Relaxed structures from a DFT study of Ru on In's site in In2O3 (Ia-3)

They can include metastable forms and reference structures, such as a clean host or a free molecule. Learned potentials proposed many of the starting structures, and made any amorphous part.

A periodic cell (In63O96Ru, charge +2, net moment 3 μB), relaxed in HSE06:
160
Lattice="-10.1395 0 10.1395 -10.1395 0 -10.1395 0 -10.1395 -10.1395" pbc="T T T"
O -9.019 -9.019 -16.775
O -11.875 -8.851 -16.457
In -10.126 -7.614 -15.558
In -7.605 -9.804 -15.197
O -13.628 -8.956 -14.096
O -11.261 -6.636 -14.088
O -9.031 -8.579 -14.02
O -6.262 -9.022 -13.637
In -12.671 -7.615 -12.677
In -7.605 -7.605 -12.674
In -10.476 -5.058 -12.674
O -11.327 -9.018 -11.708
O -8.949 -6.187 -11.711
O -14.09 -8.575 -11.34
O -3.95 -8.573 -11.261
O -6.18 -6.63 -11.328
O -11.705 -6.259 -11.292
O -11.257 -3.497 -11.331
O -8.558 -8.941 -11.245
In -10.133 -7.606 -10.482
In -2.546 -9.79 -10.153
In -7.606 -5.405 -10.151
In -12.672 -9.797 -10.136
In -12.676 -4.727 -10.147
In -15.207 -7.608 -9.797
In -5.085 -7.595 -9.79
In -10.128 -2.535 -9.804
O -16.779 -8.952 -9.018
O -6.572 -8.95 -9.006
O -13.64 -6.262 -9.029
O -8.568 -3.879 -9.022
O -14.089 -3.501 -8.952
O -11.706 -1.121 -9.019
O -11.251 -8.569 -8.947
O -1.248 -8.406 -8.851
O -8.988 -6.635 -8.95
O -3.336 -6.358 -8.892
O -14.017 -9.029 -8.569
O -16.411 -6.19 -8.575
O -6.192 -6.19 -8.573
O -11.33 -3.917 -8.574
O -8.951 -1.109 -8.579
O -3.783 -8.892 -8.405
In -10.483 -10.136 -7.601
In -17.748 -7.609 -7.615
In -12.675 -7.604 -7.604
In -7.602 -7.6 -7.594
Ru -2.536 -7.605 -7.604
In -14.868 -5.073 -7.608
In -9.797 -5.062 -7.603
In -4.721 -5.056 -7.594
In -12.685 -2.532 -7.609
In -7.605 -2.535 -7.604
In -10.49 -0.014 -7.614
O -1.289 -6.317 -6.803
O -14.026 -1.113 -6.651
O -8.94 -9.019 -6.634
O -11.333 -6.18 -6.64
O -16.414 -3.962 -6.638
O -6.26 -3.961 -6.63
O -3.823 -6.804 -6.358
O -16.363 -8.574 -6.259
O -6.183 -8.558 -6.253
O -14.099 -6.64 -6.262
O -9.035 -3.487 -6.267
O -11.273 -1.502 -6.259
O -11.71 -8.947 -6.18
O -18.778 -6.259 -6.203
O -8.571 -6.257 -6.191
O -13.645 -3.869 -6.19
O -3.505 -3.948 -6.19
O -6.643 -1.191 -6.187
In -10.143 -7.601 -5.412
In -15.223 -2.55 -5.411
In -5.082 -2.534 -5.405
In -7.62 -9.798 -5.057
In -12.679 -5.412 -5.073
In -2.526 -5.419 -5.056
In -17.758 -4.727 -5.073
In -7.614 -4.725 -5.064
In -12.715 -0.358 -5.07
In -15.218 -7.603 -4.726
In -5.07 -7.645 -4.712
In -10.144 -2.522 -4.727
O -16.793 -6.268 -3.964
O -6.624 -6.274 -3.969
O -11.709 -3.866 -3.962
O -1.562 -3.881 -3.961
O -8.578 -1.192 -3.951
O -13.645 -8.95 -3.917
O -9.033 -8.571 -3.865
O -11.261 -6.634 -3.869
O -16.332 -3.511 -3.876
O -6.189 -3.508 -3.877
O -14.108 -1.573 -3.877
O -3.953 -1.572 -3.878
O -3.882 -6.203 -3.568
O -6.264 -9.037 -3.497
O -14.023 -6.191 -3.501
O -19.088 -3.952 -3.507
O -8.946 -3.947 -3.51
O -11.345 -1.1 -3.516
In -9.798 -10.136 -2.522
In -12.68 -7.594 -2.532
In -7.605 -7.605 -2.535
In -15.554 -5.065 -2.543
In -10.482 -5.057 -2.55
In -5.413 -5.073 -2.548
In -17.744 -2.534 -2.536
In -12.675 -2.535 -2.535
In -7.607 -2.536 -2.533
In -2.536 -2.535 -2.535
In -14.869 -0.013 -2.52
In -9.796 -0.005 -2.526
In -4.735 -0.012 -2.535
O -8.947 -6.173 -1.572
O -14.005 -3.969 -1.553
O -3.873 -3.964 -1.582
O -16.404 -1.122 -1.559
O -6.263 -1.118 -1.562
O -11.329 -9.006 -1.502
O -6.178 -6.638 -1.204
O -11.243 -3.497 -1.193
O -19.162 -1.562 -1.192
O -9.018 -1.559 -1.194
O -8.587 -8.935 -1.1
O -11.722 -6.253 -1.113
O -16.772 -3.877 -1.118
O -6.63 -3.875 -1.122
O -13.641 -1.204 -1.107
O -3.51 -1.189 -1.109
In -10.14 -7.564 -0.358
In -15.207 -2.548 -0.342
In -5.076 -2.543 -0.344
In -7.591 -5.411 -0.013
In -12.635 -4.712 0
In -17.736 -0.344 -0.005
In -7.592 -0.342 0.003
In -10.128 -2.52 0.341
O -8.568 -3.877 1.103
O -11.705 -1.2 1.121
O -9.028 -6.652 1.184
O -14.077 -3.568 1.189
O -16.316 -1.582 1.198
O -6.171 -1.553 1.205
O -11.324 -3.957 1.582
O -8.936 -1.107 1.569
In -9.782 -5.07 2.495
In -12.665 -2.538 2.54
In -7.605 -2.535 2.535
In -15.553 -0.008 2.534
In -5.429 0 2.575
O -14.021 -1.153 3.505
O -9.04 -3.516 3.865
O -11.262 -1.569 3.883
O -6.643 -1.193 3.967
In -12.674 -0.343 5.078
In -10.135 -2.526 5.414
O -8.581 -1.194 6.192
O -11.338 -1.105 6.652

A periodic cell (In63O96Ru, charge +1, net moment 2 μB), relaxed in HSE06:
160
Lattice="-10.1395 0 10.1395 -10.1395 0 -10.1395 0 -10.1395 -10.1395" pbc="T T T"
In -10.499 -10.134 -17.779
O -9.01 -9.018 -16.775
O -11.856 -8.848 -16.454
In -10.144 -7.602 -15.566
In -7.615 -9.798 -15.205
O -13.626 -8.952 -14.095
O -9.035 -8.575 -14.023
O -11.251 -6.64 -14.046
O -6.267 -9.023 -13.642
In -12.671 -7.607 -12.673
In -7.605 -7.604 -12.674
In -10.478 -5.066 -12.675
O -11.33 -9.021 -11.703
O -8.944 -6.186 -11.706
O -8.564 -8.943 -11.25
O -14.092 -8.575 -11.337
O -3.96 -8.569 -11.302
O -6.176 -6.634 -11.325
O -11.703 -6.262 -11.27
O -11.256 -3.502 -11.333
In -10.133 -7.605 -10.481
In -12.674 -9.796 -10.136
In -2.549 -9.784 -10.136
In -7.595 -5.411 -10.143
In -12.675 -4.726 -10.143
In -15.21 -7.606 -9.796
In -5.067 -7.607 -9.783
In -10.131 -2.538 -9.802
O -16.78 -8.95 -9.019
O -6.597 -8.948 -9.016
O -13.643 -6.263 -9.027
O -8.566 -3.879 -9.022
O -11.701 -1.17 -9.031
O -11.251 -8.57 -8.944
O -1.22 -8.486 -8.9
O -8.994 -6.637 -8.947
O -3.355 -6.361 -8.894
O -14.09 -3.502 -8.949
O -14.018 -9.025 -8.571
O -16.41 -6.189 -8.573
O -6.2 -6.191 -8.573
O -11.329 -3.939 -8.573
O -8.946 -1.108 -8.58
O -3.805 -8.944 -8.481
In -10.483 -10.138 -7.6
In -5.406 -10.129 -7.584
In -17.753 -7.607 -7.611
In -12.675 -7.604 -7.604
In -7.597 -7.602 -7.598
Ru -2.536 -7.605 -7.604
In -14.867 -5.071 -7.608
In -9.794 -5.067 -7.604
In -4.712 -5.075 -7.569
In -12.675 -2.532 -7.61
In -7.605 -2.535 -7.604
O -1.266 -6.265 -6.728
O -8.94 -9.02 -6.635
O -11.332 -6.184 -6.638
O -16.409 -3.959 -6.637
O -6.265 -3.962 -6.629
O -14.019 -1.119 -6.646
O -16.357 -8.572 -6.262
O -6.18 -8.562 -6.26
O -3.852 -6.723 -6.309
O -14.099 -6.639 -6.264
O -9.036 -3.491 -6.266
O -11.263 -1.498 -6.263
O -11.708 -8.946 -6.181
O -18.753 -6.261 -6.193
O -8.57 -6.259 -6.19
O -13.64 -3.871 -6.19
O -3.51 -3.899 -6.178
O -6.645 -1.19 -6.186
In -10.14 -7.603 -5.412
In -15.216 -2.543 -5.414
In -5.079 -2.532 -5.406
In -7.608 -9.797 -5.063
In -12.677 -5.413 -5.072
In -2.522 -5.425 -5.073
In -17.753 -4.726 -5.072
In -7.612 -4.724 -5.064
In -12.705 -0.342 -5.081
In -15.217 -7.604 -4.728
In -5.056 -7.623 -4.729
In -10.145 -2.519 -4.729
O -16.786 -6.266 -3.959
O -6.627 -6.27 -3.965
O -11.708 -3.866 -3.961
O -1.562 -3.882 -3.96
O -8.579 -1.192 -3.951
O -13.648 -8.947 -3.939
O -9.027 -8.572 -3.87
O -11.258 -6.634 -3.872
O -16.327 -3.509 -3.876
O -6.189 -3.503 -3.874
O -14.102 -1.568 -3.878
O -3.955 -1.567 -3.875
O -6.257 -9.027 -3.503
O -14.02 -6.188 -3.506
O -3.877 -6.194 -3.536
O -19.085 -3.953 -3.505
O -8.949 -3.949 -3.507
O -11.345 -1.1 -3.516
In -9.798 -10.136 -2.526
In -12.679 -7.602 -2.535
In -7.605 -7.605 -2.535
In -15.552 -5.069 -2.539
In -10.484 -5.062 -2.542
In -5.413 -5.073 -2.543
In -17.742 -2.534 -2.537
In -12.675 -2.535 -2.535
In -7.608 -2.536 -2.532
In -2.536 -2.535 -2.535
In -14.866 -0.007 -2.527
In -9.798 -0.001 -2.53
In -4.733 -0.004 -2.534
O -8.954 -6.182 -1.566
O -14.005 -3.97 -1.553
O -3.875 -3.959 -1.574
O -16.401 -1.121 -1.562
O -6.266 -1.116 -1.564
O -11.334 -9.015 -1.533
O -6.184 -6.637 -1.199
O -11.249 -3.501 -1.192
O -19.161 -1.566 -1.196
O -9.024 -1.561 -1.193
O -8.584 -8.939 -1.104
O -11.724 -6.257 -1.113
O -16.771 -3.877 -1.118
O -6.634 -3.876 -1.117
O -13.643 -1.204 -1.108
O -3.509 -1.187 -1.109
In -10.154 -7.586 -0.34
In -15.205 -2.55 -0.34
In -5.073 -2.538 -0.344
In -7.602 -5.412 -0.006
In -12.646 -4.727 0.012
In -17.738 -0.346 -0.006
In -7.597 -0.343 0.003
In -10.134 -2.527 0.345
O -8.576 -3.879 1.112
O -11.71 -1.198 1.121
O -9.03 -6.647 1.191
O -14.087 -3.571 1.194
O -16.314 -1.579 1.197
O -6.174 -1.556 1.201
O -11.331 -3.951 1.577
O -8.941 -1.111 1.568
In -9.805 -5.08 2.515
In -12.675 -2.537 2.541
In -7.605 -2.535 2.535
In -15.556 -0.002 2.535
O -14.022 -1.13 3.503
O -9.037 -3.514 3.869
O -11.261 -1.567 3.88
O -6.635 -1.19 3.958
In -12.675 -0.343 5.074
In -10.138 -2.531 5.414
O -8.577 -1.193 6.188
O -11.336 -1.111 6.645

A periodic cell (In63O96Ru, net moment 1 μB), relaxed in HSE06:
160
Lattice="-10.1395 0 10.1395 -10.1395 0 -10.1395 0 -10.1395 -10.1395" pbc="T T T"
In -10.505 -10.12 -17.761
O -8.955 -9.03 -16.776
O -11.757 -8.905 -16.399
In -10.16 -7.621 -15.573
In -7.61 -9.797 -15.208
O -13.634 -8.946 -14.094
O -9.032 -8.575 -14.02
O -11.25 -6.637 -14.022
O -6.266 -9.024 -13.642
In -12.673 -7.603 -12.677
In -7.605 -7.605 -12.674
In -10.483 -5.069 -12.678
O -11.333 -9.022 -11.704
O -8.945 -6.185 -11.706
O -8.57 -8.945 -11.252
O -14.093 -8.573 -11.335
O -3.961 -8.572 -11.326
O -6.179 -6.634 -11.328
O -11.706 -6.263 -11.259
O -11.255 -3.503 -11.334
In -10.139 -7.604 -10.484
In -12.674 -9.796 -10.139
In -2.552 -9.775 -10.12
In -7.601 -5.412 -10.14
In -12.675 -4.725 -10.141
In -15.211 -7.606 -9.796
In -5.051 -7.588 -9.775
In -10.14 -2.531 -9.797
O -16.775 -8.947 -9.022
O -6.616 -8.945 -9.021
O -13.644 -6.264 -9.025
O -8.573 -3.875 -9.024
O -11.708 -1.187 -9.03
O -11.254 -8.573 -8.945
O -1.19 -8.525 -8.907
O -9.02 -6.636 -8.946
O -3.454 -6.304 -8.949
O -14.093 -3.505 -8.947
O -14.016 -9.025 -8.573
O -16.407 -6.187 -8.572
O -6.256 -6.179 -8.572
O -11.333 -3.95 -8.573
O -8.951 -1.109 -8.575
O -3.836 -8.951 -8.524
In -5.397 -10.119 -7.6
In -17.748 -7.607 -7.602
In -12.675 -7.605 -7.604
In -7.602 -7.602 -7.606
Ru -2.536 -7.605 -7.604
In -14.867 -5.069 -7.606
In -9.796 -5.068 -7.605
In -4.706 -5.089 -7.587
In -12.673 -2.532 -7.607
In -7.605 -2.535 -7.604
O -1.235 -6.258 -6.685
O -8.944 -9.022 -6.636
O -11.335 -6.184 -6.636
O -16.407 -3.955 -6.636
O -6.26 -3.961 -6.634
O -14.017 -1.115 -6.645
O -16.33 -8.573 -6.263
O -6.185 -8.563 -6.263
O -3.881 -6.684 -6.302
O -14.096 -6.636 -6.264
O -9.028 -3.5 -6.264
O -11.258 -1.545 -6.264
O -11.707 -8.945 -6.184
O -18.735 -6.264 -6.187
O -8.575 -6.262 -6.186
O -13.643 -3.874 -6.187
O -3.503 -3.883 -6.179
O -6.638 -1.195 -6.185
In -10.14 -7.603 -5.413
In -15.212 -2.533 -5.415
In -5.071 -2.539 -5.412
In -7.603 -9.794 -5.068
In -12.676 -5.413 -5.069
In -2.519 -5.434 -5.089
In -17.752 -4.728 -5.073
In -7.606 -4.726 -5.069
In -12.68 -0.327 -5.089
In -15.212 -7.605 -4.725
In -5.051 -7.609 -4.743
In -10.144 -2.528 -4.727
O -16.78 -6.264 -3.957
O -6.63 -6.268 -3.963
O -11.707 -3.873 -3.955
O -1.565 -3.88 -3.961
O -8.575 -1.196 -3.952
O -13.644 -8.946 -3.95
O -9.025 -8.573 -3.873
O -11.258 -6.637 -3.873
O -16.325 -3.505 -3.878
O -6.188 -3.504 -3.873
O -14.093 -1.563 -3.881
O -3.956 -1.567 -3.874
O -6.258 -9.022 -3.507
O -14.018 -6.187 -3.504
O -3.877 -6.188 -3.524
O -19.084 -3.953 -3.503
O -8.949 -3.955 -3.504
O -11.339 -1.106 -3.511
In -9.798 -10.136 -2.528
In -12.678 -7.607 -2.532
In -7.605 -7.605 -2.535
In -15.554 -5.07 -2.535
In -10.486 -5.068 -2.533
In -5.413 -5.073 -2.541
In -17.743 -2.533 -2.537
In -12.675 -2.535 -2.535
In -7.608 -2.537 -2.532
In -2.536 -2.535 -2.535
In -14.864 -0.001 -2.537
In -9.796 0 -2.534
In -4.728 -0.001 -2.53
O -8.953 -6.187 -1.562
O -14.012 -3.964 -1.559
O -3.876 -3.957 -1.57
O -16.402 -1.115 -1.565
O -6.267 -1.117 -1.566
O -11.334 -9.021 -1.545
O -6.186 -6.637 -1.196
O -11.257 -3.507 -1.188
O -19.163 -1.566 -1.196
O -9.025 -1.565 -1.191
O -8.581 -8.941 -1.106
O -11.716 -6.263 -1.115
O -16.776 -3.874 -1.117
O -6.636 -3.878 -1.115
O -13.643 -1.197 -1.114
O -3.506 -1.189 -1.108
In -10.16 -7.6 -0.327
In -15.207 -2.541 -0.342
In -5.071 -2.535 -0.344
In -7.608 -5.415 -0.001
In -12.671 -4.743 0.02
In -17.745 -0.344 0
In -7.599 -0.342 0.004
In -10.139 -2.537 0.346
O -8.578 -3.882 1.118
O -11.708 -1.196 1.118
O -9.026 -6.646 1.194
O -14.092 -3.525 1.195
O -16.323 -1.57 1.195
O -6.177 -1.559 1.199
O -11.334 -3.954 1.576
O -8.944 -1.115 1.567
In -9.814 -5.09 2.531
In -12.677 -2.537 2.538
In -7.605 -2.535 2.535
In -15.555 -0.001 2.536
In -10.484 0 2.537
O -14.017 -1.119 3.504
O -9.034 -3.511 3.872
O -11.257 -1.565 3.877
O -6.633 -1.188 3.953
In -12.676 -0.344 5.072
In -10.14 -2.535 5.414
O -8.575 -1.192 6.185
O -11.335 -1.113 6.64

A periodic cell (In63O96Ru, charge +2, net moment 3 μB), relaxed in DD-r2SCAN (23.2% exact exchange):
160
Lattice="-10.079 0 10.079 -10.079 0 -10.079 0 -10.079 -10.079" pbc="T T T"
O -8.961 -8.967 -16.672
O -11.799 -8.8 -16.352
In -10.066 -7.57 -15.461
In -7.56 -9.747 -15.106
O -13.546 -8.898 -14.016
O -11.192 -6.595 -13.998
O -8.981 -8.528 -13.932
O -6.228 -8.972 -13.554
In -12.596 -7.567 -12.601
In -7.56 -7.559 -12.598
In -10.413 -5.028 -12.598
O -11.262 -8.966 -11.638
O -8.893 -6.147 -11.642
O -14.009 -8.523 -11.274
O -6.139 -6.591 -11.264
O -11.187 -3.476 -11.265
O -8.507 -8.886 -11.174
O -3.928 -8.524 -11.197
O -11.635 -6.223 -11.22
In -10.073 -7.56 -10.418
In -12.596 -9.739 -10.076
In -2.531 -9.736 -10.092
In -7.56 -5.372 -10.09
In -12.6 -4.7 -10.085
In -15.117 -7.563 -9.738
In -5.054 -7.549 -9.735
In -10.068 -2.52 -9.746
O -16.679 -8.897 -8.966
O -6.534 -8.896 -8.957
O -13.559 -6.228 -8.977
O -8.517 -3.853 -8.971
O -11.635 -1.12 -8.966
O -11.181 -8.518 -8.89
O -8.938 -6.595 -8.894
O -14.007 -3.48 -8.895
O -1.235 -8.36 -8.799
O -3.321 -6.319 -8.844
O -13.931 -8.978 -8.517
O -16.315 -6.151 -8.522
O -6.16 -6.152 -8.524
O -11.264 -3.898 -8.523
O -8.894 -1.099 -8.527
O -3.761 -8.845 -8.359
In -10.42 -10.077 -7.554
In -17.642 -7.563 -7.567
In -12.6 -7.559 -7.558
In -7.557 -7.556 -7.55
Ru -2.521 -7.56 -7.558
In -14.78 -5.042 -7.562
In -9.74 -5.033 -7.558
In -12.608 -2.517 -7.562
In -7.56 -2.52 -7.558
In -10.423 -0.014 -7.569
In -4.697 -5.026 -7.548
O -1.281 -6.274 -6.758
O -8.884 -8.968 -6.595
O -11.268 -6.141 -6.6
O -16.318 -3.941 -6.599
O -6.226 -3.941 -6.59
O -13.938 -1.102 -6.612
O -3.806 -6.759 -6.318
O -16.261 -8.524 -6.222
O -6.142 -8.506 -6.22
O -14.018 -6.601 -6.227
O -18.665 -6.223 -6.16
O -8.52 -6.222 -6.151
O -3.486 -3.92 -6.151
O -8.984 -3.467 -6.232
O -11.201 -1.494 -6.222
O -11.641 -8.891 -6.14
O -13.563 -3.844 -6.15
O -6.604 -1.187 -6.146
In -10.083 -7.556 -5.379
In -15.131 -2.534 -5.378
In -5.052 -2.52 -5.371
In -7.574 -9.74 -5.027
In -12.604 -5.38 -5.041
In -2.51 -5.383 -5.025
In -17.652 -4.7 -5.042
In -7.57 -4.698 -5.033
In -12.637 -0.355 -5.038
In -15.126 -7.559 -4.698
In -5.041 -7.597 -4.684
In -10.083 -2.508 -4.699
O -13.564 -8.896 -3.897
O -16.692 -6.233 -3.943
O -6.586 -6.239 -3.948
O -1.552 -3.854 -3.94
O -11.64 -3.841 -3.94
O -16.232 -3.489 -3.851
O -6.15 -3.487 -3.851
O -14.026 -1.563 -3.851
O -3.933 -1.564 -3.851
O -8.527 -1.188 -3.929
O -8.982 -8.519 -3.84
O -11.191 -6.596 -3.843
O -6.228 -8.985 -3.476
O -13.937 -6.152 -3.479
O -3.857 -6.161 -3.545
O -18.972 -3.931 -3.486
O -8.892 -3.927 -3.488
O -11.28 -1.091 -3.493
In -9.74 -10.076 -2.507
In -12.603 -7.551 -2.516
In -7.56 -7.559 -2.519
In -15.461 -5.034 -2.529
In -10.419 -5.028 -2.533
In -5.381 -5.043 -2.531
In -17.638 -2.518 -2.521
In -12.6 -2.52 -2.519
In -7.562 -2.522 -2.517
In -2.521 -2.52 -2.519
In -14.78 -0.012 -2.505
In -9.738 -0.006 -2.509
In -4.708 -0.012 -2.519
O -8.892 -6.134 -1.562
O -3.847 -3.944 -1.572
O -16.308 -1.112 -1.55
O -6.228 -1.109 -1.552
O -11.263 -8.958 -1.493
O -13.92 -3.949 -1.545
O -6.139 -6.6 -1.198
O -11.174 -3.477 -1.187
O -19.05 -1.553 -1.187
O -8.968 -1.551 -1.187
O -8.534 -8.879 -1.09
O -11.653 -6.221 -1.101
O -16.672 -3.852 -1.109
O -6.591 -3.852 -1.112
O -13.559 -1.199 -1.098
O -3.489 -1.186 -1.098
In -10.079 -7.522 -0.354
In -15.116 -2.532 -0.339
In -5.046 -2.53 -0.341
In -7.546 -5.379 -0.011
In -12.562 -4.685 0
In -17.629 -0.342 -0.005
In -7.548 -0.34 0.004
In -10.069 -2.506 0.34
O -8.518 -3.852 1.095
O -11.636 -1.196 1.112
O -8.978 -6.613 1.182
O -13.998 -3.546 1.184
O -16.215 -1.573 1.194
O -6.131 -1.546 1.2
O -11.261 -3.938 1.574
O -8.881 -1.099 1.561
In -9.725 -5.039 2.483
In -12.592 -2.523 2.524
In -7.56 -2.52 2.521
In -15.46 -0.007 2.52
In -5.396 -0.001 2.558
O -13.936 -1.142 3.485
O -8.989 -3.494 3.841
O -11.193 -1.56 3.858
O -6.603 -1.188 3.946
In -12.599 -0.34 5.047
In -10.075 -2.51 5.382
O -8.529 -1.188 6.153
O -11.273 -1.096 6.613

A periodic cell (In63O96Ru, charge +1, net moment 2 μB), relaxed in DD-r2SCAN (23.2% exact exchange):
160
Lattice="-10.079 0 10.079 -10.079 0 -10.079 0 -10.079 -10.079" pbc="T T T"
In -10.432 -10.075 -17.67
O -8.947 -8.969 -16.673
O -11.771 -8.8 -16.346
In -10.083 -7.56 -15.469
In -7.569 -9.741 -15.114
O -13.545 -8.894 -14.015
O -11.182 -6.599 -13.959
O -8.984 -8.524 -13.935
O -6.232 -8.973 -13.56
In -12.596 -7.561 -12.597
In -7.56 -7.559 -12.598
In -10.415 -5.035 -12.599
O -11.265 -8.97 -11.633
O -8.888 -6.146 -11.637
O -14.011 -8.523 -11.271
O -6.136 -6.594 -11.261
O -11.186 -3.481 -11.268
O -8.513 -8.888 -11.179
O -3.938 -8.519 -11.238
O -11.633 -6.226 -11.199
In -10.073 -7.559 -10.418
In -12.598 -9.739 -10.076
In -2.534 -9.729 -10.076
In -7.551 -5.378 -10.082
In -12.599 -4.699 -10.082
In -15.12 -7.561 -9.738
In -5.037 -7.559 -9.727
In -10.071 -2.522 -9.745
O -16.68 -8.895 -8.967
O -6.558 -8.893 -8.966
O -13.561 -6.229 -8.976
O -8.515 -3.853 -8.971
O -11.632 -1.165 -8.979
O -11.181 -8.52 -8.888
O -8.946 -6.597 -8.892
O -3.349 -6.319 -8.85
O -14.008 -3.481 -8.893
O -1.205 -8.438 -8.843
O -13.932 -8.975 -8.519
O -16.314 -6.149 -8.521
O -6.173 -6.15 -8.523
O -11.263 -3.919 -8.521
O -8.89 -1.099 -8.528
O -3.783 -8.894 -8.433
In -17.646 -7.562 -7.563
In -12.6 -7.559 -7.559
In -7.553 -7.557 -7.554
Ru -2.521 -7.559 -7.559
In -14.779 -5.041 -7.562
In -9.737 -5.038 -7.559
In -12.598 -2.517 -7.563
In -7.56 -2.52 -7.559
In -5.373 -10.069 -7.54
In -4.688 -5.044 -7.526
O -1.258 -6.225 -6.684
O -8.885 -8.97 -6.596
O -11.267 -6.144 -6.598
O -16.313 -3.938 -6.598
O -6.23 -3.941 -6.589
O -13.932 -1.108 -6.607
O -3.836 -6.681 -6.274
O -16.253 -8.522 -6.225
O -6.14 -8.511 -6.226
O -14.018 -6.599 -6.229
O -18.641 -6.226 -6.151
O -8.985 -3.471 -6.231
O -11.192 -1.494 -6.227
O -11.638 -8.89 -6.141
O -8.519 -6.224 -6.15
O -3.488 -3.875 -6.139
O -13.559 -3.846 -6.15
O -6.605 -1.187 -6.146
In -10.079 -7.558 -5.379
In -15.124 -2.527 -5.381
In -5.049 -2.518 -5.373
In -12.625 -0.338 -5.05
In -7.563 -9.738 -5.034
In -12.601 -5.38 -5.041
In -2.507 -5.39 -5.041
In -17.647 -4.699 -5.042
In -7.568 -4.697 -5.033
In -15.126 -7.56 -4.7
In -5.027 -7.577 -4.702
In -10.085 -2.506 -4.701
O -13.566 -8.893 -3.918
O -16.686 -6.231 -3.938
O -6.588 -6.235 -3.945
O -1.553 -3.856 -3.939
O -11.639 -3.842 -3.939
O -16.226 -3.487 -3.852
O -14.019 -1.558 -3.853
O -8.527 -1.188 -3.93
O -8.976 -8.521 -3.845
O -11.188 -6.595 -3.846
O -6.15 -3.483 -3.848
O -3.934 -1.559 -3.849
O -6.222 -8.976 -3.482
O -3.852 -6.153 -3.516
O -13.934 -6.149 -3.484
O -18.968 -3.932 -3.484
O -8.894 -3.929 -3.485
O -11.279 -1.09 -3.494
In -9.74 -10.076 -2.511
In -12.603 -7.558 -2.52
In -7.56 -7.559 -2.519
In -15.459 -5.038 -2.525
In -10.422 -5.034 -2.525
In -5.38 -5.043 -2.527
In -17.636 -2.519 -2.522
In -12.6 -2.52 -2.519
In -7.563 -2.521 -2.516
In -2.521 -2.52 -2.519
In -14.777 -0.006 -2.513
In -9.74 -0.002 -2.514
In -4.706 -0.005 -2.518
O -8.898 -6.143 -1.556
O -3.849 -3.939 -1.565
O -16.305 -1.111 -1.553
O -6.231 -1.108 -1.554
O -11.268 -8.966 -1.522
O -13.92 -3.95 -1.544
O -6.145 -6.598 -1.193
O -11.18 -3.482 -1.185
O -19.049 -1.557 -1.19
O -8.973 -1.553 -1.187
O -8.532 -8.884 -1.094
O -11.654 -6.225 -1.103
O -16.672 -3.852 -1.108
O -6.595 -3.852 -1.107
O -13.561 -1.198 -1.099
O -3.488 -1.184 -1.099
In -10.093 -7.542 -0.337
In -15.114 -2.534 -0.337
In -5.043 -2.525 -0.341
In -7.558 -5.381 -0.005
In -12.574 -4.702 0.012
In -17.631 -0.343 -0.005
In -7.552 -0.341 0.004
In -10.075 -2.513 0.343
O -8.525 -3.855 1.104
O -11.641 -1.194 1.112
O -8.98 -6.608 1.188
O -14.008 -3.546 1.189
O -16.214 -1.569 1.193
O -6.134 -1.547 1.197
O -11.268 -3.932 1.569
O -8.886 -1.102 1.56
In -9.747 -5.05 2.502
In -12.601 -2.523 2.525
In -7.56 -2.52 2.52
In -15.462 -0.002 2.521
In -10.42 0.001 2.524
O -13.936 -1.121 3.483
O -8.986 -3.493 3.844
O -11.191 -1.559 3.855
O -6.595 -1.185 3.937
In -12.6 -0.341 5.044
In -10.077 -2.515 5.382
O -8.525 -1.188 6.148
O -11.271 -1.101 6.606
